Relaxed crystal structures

CuHg2AlS4 (I-4), relaxed in r2SCAN:
{"group": "I-4", "cell": {"a": 5.648, "c": 10.938}, "sites": [["Cu", "2a", 0, 0, 0], ["Hg", "2b", 0, 0, 0.5], ["Hg", "2c", 0, 0.5, 0.25], ["Al", "2d", 0, 0.5, 0.75], ["S", "8g", 0.2057, 0.2531, 0.8745]]}

SrNdCuS3 (Pnma), relaxed in r2SCAN:
{"group": "Pnma", "cell": {"a": 10.662, "b": 4.006, "c": 12.937}, "sites": [["Sr", "4c", 0.2089, 0.25, 0.0036], ["Nd", "4c", 0.4819, 0.25, 0.769], ["Cu", "4c", 0.2695, 0.25, 0.2772], ["S", "4c", 0.1098, 0.25, 0.3996], ["S", "4c", 0.2399, 0.25, 0.6745], ["S", "4c", 0.4502, 0.25, 0.379]]}

SrNdCuS3 (Pnma), relaxed in r2SCAN:
{"group": "Pnma", "cell": {"a": 11.129, "b": 4.089, "c": 11.52}, "sites": [["Sr", "4c", 0.3179, 0.25, -0.0059], ["Nd", "4c", 0.4866, 0.25, 0.3177], ["Cu", "4c", 0.2435, 0.25, 0.7133], ["S", "4c", 0.2232, 0.25, 0.3047], ["S", "4c", 0.3859, 0.25, 0.56], ["S", "4c", 0.0496, 0.25, 0.6429]]}

AgCuHgSiS4 (I-4), relaxed in r2SCAN:
{"group": "I-4", "cell": {"a": 5.574, "c": 10.657}, "sites": [["Ag", "2a", 0, 0, 0], ["Cu", "2b", 0, 0, 0.5], ["Hg", "2c", 0, 0.5, 0.25], ["Si", "2d", 0, 0.5, 0.75], ["S", "8g", 0.197, 0.2662, 0.6277]]}

SrYCuS3 (Pnma), relaxed in r2SCAN:
{"group": "Pnma", "cell": {"a": 10.267, "b": 3.932, "c": 12.986}, "sites": [["Sr", "4c", 0.2248, 0.25, 0.0018], ["Y", "4c", 0.4832, 0.25, 0.7584], ["Cu", "4c", 0.2659, 0.25, 0.2767], ["S", "4c", 0.092, 0.25, 0.3903], ["S", "4c", 0.237, 0.25, 0.6741], ["S", "4c", 0.4495, 0.25, 0.3812]]}
